Relaxed crystal structures

Mg6Cu16Si7 (Fm-3m), relaxed in r2SCAN+rVV10:
{"group": "Fm-3m", "cell": {"a": 11.55}, "sites": [["Mg", "24e", 0.2969, 0, 0], ["Cu", "32f", 0.12, 0.12, 0.12], ["Cu", "32f", 0.3317, 0.3317, 0.3317], ["Si", "4a", 0, 0, 0], ["Si", "24d", 0, 0.25, 0.25]]}

Ti6Ni16Si7 (Fm-3m), relaxed in r2SCAN+rVV10:
{"group": "Fm-3m", "cell": {"a": 11.059}, "sites": [["Ti", "24e", 0.298, 0, 0], ["Ni", "32f", 0.1178, 0.1178, 0.1178], ["Ni", "32f", 0.3339, 0.3339, 0.3339], ["Si", "4a", 0, 0, 0], ["Si", "24d", 0, 0.25, 0.25]]}

Mn6Ni16Si7 (Fm-3m), relaxed in r2SCAN+rVV10:
{"group": "Fm-3m", "cell": {"a": 10.997}, "sites": [["Mn", "24e", 0.3071, 0, 0], ["Ni", "32f", 0.1177, 0.1177, 0.1177], ["Ni", "32f", 0.3331, 0.3331, 0.3331], ["Si", "4a", 0, 0, 0], ["Si", "24d", 0, 0.25, 0.25]]}

Mn7Ni16Si6 (Fm-3m), relaxed in r2SCAN+rVV10:
{"group": "Fm-3m", "cell": {"a": 11.078}, "sites": [["Mn", "24e", 0.2895, 0, 0], ["Ni", "32f", 0.121, 0.121, 0.121], ["Ni", "32f", 0.3351, 0.3351, 0.3351], ["Mn", "4a", 0, 0, 0], ["Si", "24d", 0, 0.25, 0.25]]}

Ti7Ni16Si6 (Fm-3m), relaxed in r2SCAN+rVV10:
{"group": "Fm-3m", "cell": {"a": 11.123}, "sites": [["Ti", "24e", 0.2963, 0, 0], ["Ni", "32f", 0.1204, 0.1204, 0.1204], ["Ni", "32f", 0.3344, 0.3344, 0.3344], ["Ti", "4a", 0, 0, 0], ["Si", "24d", 0, 0.25, 0.25]]}

Mn15Ni8Si6 (Fm-3m), relaxed in r2SCAN+rVV10:
{"group": "Fm-3m", "cell": {"a": 11.324}, "sites": [["Mn", "24e", 0.3149, 0, 0], ["Mn", "32f", 0.1205, 0.1205, 0.1205], ["Ni", "32f", 0.3325, 0.3325, 0.3325], ["Mn", "4a", 0, 0, 0], ["Si", "24d", 0, 0.25, 0.25]]}

Mn14Ni8Si7 (Fm-3m), relaxed in r2SCAN+rVV10:
{"group": "Fm-3m", "cell": {"a": 11.311}, "sites": [["Mn", "24e", 0.3161, 0, 0], ["Mn", "32f", 0.1206, 0.1206, 0.1206], ["Ni", "32f", 0.3323, 0.3323, 0.3323], ["Si", "4a", 0, 0, 0], ["Si", "24d", 0, 0.25, 0.25]]}

V6Ni16Si7 (Fm-3m), relaxed in r2SCAN+rVV10:
{"group": "Fm-3m", "cell": {"a": 10.966}, "sites": [["V", "24e", 0.3032, 0, 0], ["Ni", "32f", 0.117, 0.117, 0.117], ["Ni", "32f", 0.3324, 0.3324, 0.3324], ["Si", "4a", 0, 0, 0], ["Si", "24d", 0, 0.25, 0.25]]}
